Relaxed structures: CaAg2SnS4

One point defect at a time was put into CaAg2SnS4: Ag vacancy; S-on-Sn antisite; Ca interstitial. The perfect cell has 32 atoms. Its lattice was held, and the atoms relaxed.

CaAg2SnS4 (I-42m), relaxed in r2SCAN+D3(BJ):
{"group": "I-42m", "cell": {"a": 6.16, "c": 10.581}, "sites": [["Ag", "4d", 0, 0.5, 0.25], ["Ca", "2a", 0, 0, 0], ["S", "8i", 0.2269, 0.2269, 0.3715], ["Sn", "2b", 0, 0, 0.5]]}

A neutral Ag vacancy in CaAg2SnS4 (I-42m), 32-atom cell, relaxed in r2SCAN:
{"group": "I-4", "cell": {"a": 8.705, "c": 21.632}, "sites": [["Ag", "2a", 0, 0, 0], ["Ag", "2c", 0, 0.5, 0.25], ["Ag", "2d", 0, 0.5, 0.75], ["Ag", "4e", 0, 0, 0.2489], ["Ag", "4f", 0, 0.5, 0.0093], ["Ca", "8g", 0.2341, 0.7633, 0.386], ["S", "8g", 0.0105, 0.749, 0.1848], ["S", "8g", 0.0194, 0.2523, 0.9401], ["S", "8g", 0.0282, 0.7508, 0.6879], ["S", "8g", 0.0419, 0.2366, 0.4478], ["Sn", "8g", 0.2433, 0.7516, 0.123]]}

A neutral Ag vacancy in CaAg2SnS4 (I-42m), 32-atom cell, relaxed in PBEsol:
{"group": "I-4", "cell": {"a": 8.628, "c": 21.27}, "sites": [["Ag", "2a", 0, 0, 0], ["Ag", "2c", 0, 0.5, 0.25], ["Ag", "2d", 0, 0.5, 0.75], ["Ag", "4e", 0, 0, 0.2498], ["Ag", "4f", 0, 0.5, 0.0093], ["Ca", "8g", 0.2323, 0.7613, 0.3871], ["S", "8g", 0.0095, 0.7495, 0.1868], ["S", "8g", 0.0176, 0.2525, 0.942], ["S", "8g", 0.0247, 0.7503, 0.6889], ["S", "8g", 0.0429, 0.2355, 0.4506], ["Sn", "8g", 0.2436, 0.7521, 0.1231]]}

A neutral Ag vacancy in CaAg2SnS4 (I-42m), 32-atom cell, relaxed in r2SCAN+D3(BJ):
{"group": "I-4", "cell": {"a": 8.712, "c": 21.161}, "sites": [["Ag", "2a", 0, 0, 0], ["Ag", "2c", 0, 0.5, 0.25], ["Ag", "2d", 0, 0.5, 0.75], ["Ag", "4e", 0, 0, 0.2461], ["Ag", "4f", 0, 0.5, 0.0105], ["Ca", "8g", 0.227, 0.2299, 0.6051], ["S", "8g", 0.0017, 0.7467, 0.1817], ["S", "8g", 0.0202, 0.2526, 0.9414], ["S", "8g", 0.0282, 0.7526, 0.6873], ["S", "8g", 0.0515, 0.2341, 0.4532], ["Sn", "8g", 0.2402, 0.7527, 0.1234]]}

A neutral S-on-Sn antisite in CaAg2SnS4 (I-42m), 32-atom cell, relaxed in r2SCAN:
32
Lattice="6.1552 -6.1552 0 6.1552 6.1552 0 0 6.1552 10.8158" pbc="T T T"
Sn 9.251 3.05 0.023
Sn 9.2 -3.053 0.054
S 4.55 -1.735 1.345
S 7.881 1.596 1.345
S 1.646 1.615 1.354
S 4.531 4.501 1.354
Ag 6.132 -3.154 2.778
Ag 2.977 -0.09 2.785
Ag 9.3 0.015 2.778
Ag 6.237 3.17 2.785
S 4.74 1.407 4.011
S 7.572 -1.425 4.11
S 7.915 4.387 4.084
S 10.876 1.426 4.291
S 6.035 6.267 5.313
Sn 6.125 0.022 5.412
Ca 3.103 3.044 5.52
Ca 9.224 3.077 5.874
S 4.836 5.065 6.646
S 7.237 7.466 6.646
S 7.411 1.35 6.956
S 10.952 4.891 6.956
Ag 6.035 3.271 7.983
Ag 9.031 6.266 7.983
Ag 3.082 6.162 8.121
Ag 6.14 9.22 8.121
S 4.383 1.764 9.238
S 1.733 4.413 9.371
S 7.837 4.465 9.384
S 4.436 7.866 9.457
Ca 6.126 0.02 10.562
Ca 6.15 6.152 10.767

A neutral S-on-Sn antisite in CaAg2SnS4 (I-42m), 32-atom cell, relaxed in PBEsol:
32
Lattice="6.1013 -6.1013 0 6.1013 6.1013 0 0 6.1013 10.635" pbc="T T T"
Sn 9.099 -3.006 0.018
Ca 6.071 0.021 0.03
Sn 9.19 3.004 0.016
S 4.526 -1.76 1.427
S 1.667 1.619 1.389
S 7.853 1.567 1.427
S 4.474 4.425 1.389
Ag 3.088 -0.066 2.651
Ag 6.158 3.005 2.651
Ag 6.148 -3.143 2.778
Ag 9.236 -0.055 2.778
S 7.524 4.67 3.816
S 4.679 1.414 3.929
S 7.522 -1.43 4.025
S 10.935 1.259 4.089
Ca 9.118 3.076 5.221
Sn 6.073 0.02 5.322
S 6.067 6.126 5.363
Ca 3.07 3.023 5.511
S 7.433 1.465 6.702
S 10.728 4.761 6.702
S 4.694 4.947 6.7
S 7.247 7.5 6.7
Ag 5.999 3.194 7.875
Ag 9 6.195 7.875
Ag 2.953 6.182 8.006
Ag 6.012 9.241 8.006
S 4.427 1.666 9.138
S 1.692 4.401 9.237
S 7.715 4.479 9.229
S 4.405 7.789 9.287
Ca 6.104 -0.011 10.585

A neutral S-on-Sn antisite in CaAg2SnS4 (I-42m), 32-atom cell, relaxed in r2SCAN+D3(BJ):
32
Lattice="6.1604 -6.1604 0 6.1604 6.1604 0 0 6.1604 10.5806" pbc="T T T"
Sn 9.238 3.074 0.029
Sn 3.065 3.087 0.094
S 4.526 -1.711 1.337
S 1.603 1.563 1.285
S 7.862 1.626 1.337
S 4.589 4.549 1.285
Ag 6.115 -3.19 2.714
Ag 9.341 0.036 2.714
Ag 2.894 -0.132 2.801
Ag 6.284 3.258 2.801
S 4.751 1.401 3.933
S 7.579 -1.427 4.022
S 7.966 4.346 4.22
S 10.768 1.544 4.277
S 6.006 6.306 5.029
Sn 6.137 0.015 5.325
Ca 3.109 3.042 5.436
Ca 9.228 3.084 6.096
S 4.898 5.06 6.377
S 7.252 7.414 6.377
S 7.381 1.279 6.964
S 11.033 4.932 6.964
Ag 6.045 3.324 7.771
Ag 8.988 6.267 7.771
Ag 3.196 6.088 7.874
Ag 6.224 9.116 7.874
S 4.303 1.849 8.922
S 1.761 4.391 9.082
S 7.857 4.455 9.179
S 4.439 7.873 9.214
Ca 6.103 0.048 10.001
Ca 6.154 6.158 10.534

A neutral Ca interstitial in CaAg2SnS4 (I-42m), 32-atom cell, relaxed in r2SCAN:
33
Lattice="6.1552 -6.1552 0 6.1552 6.1552 0 0 6.1552 10.8158" pbc="T T T"
S 4.389 -1.792 1.254
S 7.743 1.607 1.338
S 4.401 4.373 1.708
Ca 6.238 6.247 1.936
S 1.982 2.008 1.965
Ag 3.25 -0.093 2.659
Ag 9.062 -0.015 2.676
Ag 6.019 -2.924 2.769
Ag 6.198 2.941 2.77
S 10.896 1.344 4.019
S 7.542 4.781 4.017
S 7.365 -1.271 4.095
S 4.893 1.2 4.072
Ca 3.275 3.267 4.234
Ca 9.257 3.1 5.392
Sn 6.155 6.153 5.507
Sn 6.17 0.02 5.67
S 7.73 7.739 6.355
S 4.645 4.634 6.583
S 7.621 1.469 6.883
S 10.877 4.726 6.962
Ag 8.943 6.386 8.008
Ag 6.392 8.953 8.018
Ag 5.958 3.114 8.142
Ag 3.12 5.959 8.129
S 7.87 4.469 9.449
S 4.463 7.874 9.44
S 4.48 1.474 9.568
S 1.484 4.485 9.567
Ca 10.667 4.516 9.853
Sn 8.086 1.935 10.19
Ca 6.077 6.085 10.745
Sn 9.109 9.108 10.715

A neutral Ca interstitial in CaAg2SnS4 (I-42m), 32-atom cell, relaxed in PBEsol:
33
Lattice="6.1013 -6.1013 0 6.1013 6.1013 0 0 6.1013 10.635" pbc="T T T"
S 4.349 -1.765 1.28
S 7.687 1.59 1.357
S 4.326 4.299 1.687
S 1.953 1.984 1.946
Ca 6.161 6.172 1.876
Ag 3.161 -0.099 2.625
Ag 5.951 -2.952 2.715
Ag 9.005 -0.017 2.659
Ag 6.142 2.939 2.717
S 4.851 1.182 3.924
S 10.788 1.319 3.942
S 7.46 4.729 3.937
S 7.292 -1.285 3.961
Ca 3.255 3.233 4.217
Ca 9.176 3.076 5.272
Sn 6.102 6.1 5.459
Sn 6.121 0.022 5.551
S 7.689 7.696 6.292
S 4.587 4.577 6.545
S 7.569 1.468 6.781
S 10.769 4.676 6.842
Ag 8.913 6.324 7.874
Ag 6.326 8.931 7.873
Ag 5.946 3.086 8.019
Ag 3.091 5.943 8.008
S 4.453 7.803 9.245
S 7.796 4.457 9.256
S 4.488 1.458 9.392
S 1.466 4.491 9.391
Ca 10.558 4.463 9.687
Sn 8.003 1.903 9.991
Sn 9.036 9.035 10.527
Ca 6.025 6.036 10.583

A neutral Ca interstitial in CaAg2SnS4 (I-42m), 32-atom cell, relaxed in r2SCAN+D3(BJ):
33
Lattice="6.1604 -6.1604 0 6.1604 6.1604 0 0 6.1604 10.5806" pbc="T T T"
S 4.415 -1.825 1.242
S 7.706 1.645 1.328
S 4.484 4.301 1.713
Ca 6.28 6.232 1.796
S 1.943 2.064 1.962
Ag 9.035 -0.121 2.358
Ag 3.314 0.025 2.392
Ag 5.922 -3.001 2.872
Ag 6.31 2.974 2.933
S 7.35 -1.261 3.932
S 10.849 1.237 3.908
S 7.639 4.866 3.926
S 4.865 1.227 4
Ca 3.277 3.314 4.207
Ca 9.285 3.086 5.223
Sn 6.183 6.166 5.395
Sn 6.181 0.015 5.53
S 7.73 7.791 6.224
S 4.682 4.639 6.479
S 7.643 1.471 6.714
S 10.883 4.721 6.796
Ag 8.961 6.379 7.802
Ag 6.381 8.985 7.875
Ag 5.955 3.06 7.98
Ag 3.114 5.962 7.951
S 7.866 4.479 9.245
S 4.45 7.884 9.245
S 4.479 1.446 9.395
S 1.466 4.533 9.4
Ca 10.634 4.508 9.648
Sn 8.081 1.95 9.974
Ca 6.07 6.094 10.523
Sn 9.103 9.122 10.484
